Relaxed crystal structures

RbFe3O5 (R32), relaxed in r2SCAN:
{"group": "R32", "cell": {"a": 5.161, "c": 27.816}, "sites": [["Rb", "6c", 0, 0, 0.1715], ["Fe", "6c", 0, 0, 0.0487], ["Fe", "6c", 0, 0, 0.2996], ["Fe", "6c", 0, 0, 0.4318], ["O", "9d", 0.315, 0, 0], ["O", "18f", 0.3404, 0.3222, 0.0811], ["O", "3b", 0, 0, 0.5]]}

Rb2V4O9 (C2), relaxed in r2SCAN:
{"group": "C2", "cell": {"a": 5.657, "b": 14.908, "c": 5.648, "beta": 90.08}, "sites": [["Rb", "4c", 0.2619, 0.25, 0.7419], ["V", "4c", 0.1432, 0.0513, 0.2898], ["V", "4c", 0.2897, 0.9503, 0.8567], ["O", "2a", 0, 0.0007, 0], ["O", "4c", 0.8106, 0.0367, 0.3765], ["O", "4c", 0.3771, 0.9651, 0.1895], ["O", "4c", 0.2176, 0.1543, 0.2307], ["O", "4c", 0.2273, 0.8477, 0.7804]]}

RbTaO3 (Cmcm), relaxed in r2SCAN:
{"group": "Cmcm", "cell": {"a": 3.943, "b": 19.489, "c": 3.966}, "sites": [["Rb", "4c", 0, 0.317, 0.25], ["Ta", "4c", 0, 0.0684, 0.25], ["O", "4c", 0, 0.1626, 0.25], ["O", "4c", 0, 0.5652, 0.25], ["O", "4c", 0, 0.9522, 0.25]]}

RbVO3 (P21/m), no spin, relaxed in r2SCAN:
{"group": "P2_1/m", "cell": {"a": 6.62, "b": 3.748, "c": 7.988, "beta": 109.13}, "sites": [["Rb", "2e", 0.7227, 0.75, 0.2993], ["V", "2e", 0.13, 0.25, 0.1517], ["O", "2e", 0.9329, 0.25, 0.9091], ["O", "2e", 0.39, 0.25, 0.1965], ["O", "2e", 0.0633, 0.25, 0.3331]]}

Rb2Mo4O13 (C2/m), relaxed in r2SCAN:
{"group": "C2/m", "cell": {"a": 15.854, "b": 3.726, "c": 12.62, "beta": 129.86}, "sites": [["Rb", "4i", 0.1509, 0, 0.5536], ["Mo", "4i", 0.5489, 0, 0.7807], ["Mo", "4i", 0.8503, 0, 0.9276], ["O", "2a", 0, 0, 0], ["O", "4i", 0.7257, 0, 0.901], ["O", "4i", 0.4088, 0, 0.6899], ["O", "4i", 0.5471, 0, 0.6423], ["O", "4i", 0.7931, 0, 0.758], ["O", "4i", 0.9285, 0, 0.168], ["O", "4i", 0.6188, 0, 0.0056]]}

Rb4Cr3O11 (Cm), relaxed in r2SCAN:
{"group": "Cm", "cell": {"a": 10.034, "b": 6.243, "c": 11.157, "beta": 65.04}, "sites": [["Rb", "2a", 0.668, 0, 0.988], ["Rb", "2a", 0.2361, 0, 0.2592], ["Rb", "2a", 0.7846, 0, 0.5228], ["Rb", "2a", 1.0426, 0, 0.6771], ["Cr", "2a", 0.9851, 0, 0.0781], ["Cr", "2a", 0.4996, 0, 0.4161], ["Cr", "2a", 0.3017, 0, 0.8218], ["O", "2a", 0.1812, 0, -0.0058], ["O", "4b", 0.9223, 0.2098, 0.0355], ["O", "2a", 0.9426, 0, 0.2334], ["O", "2a", 0.5724, 0, 0.2544], ["O", "4b", 0.5524, 0.2156, 0.4697], ["O", "2a", 0.3201, 0, 0.472], ["O", "2a", 0.4701, 0, 0.7982], ["O", "4b", 0.7651, 0.2872, 0.7592]]}

RbV2O4 (I4/mmm), relaxed in r2SCAN:
{"group": "I4/mmm", "cell": {"a": 3.732, "c": 15.835}, "sites": [["Rb", "2b", 0, 0, 0.5], ["V", "4e", 0, 0, 0.2033], ["O", "4e", 0, 0, 0.0982], ["O", "4d", 0, 0.5, 0.25]]}
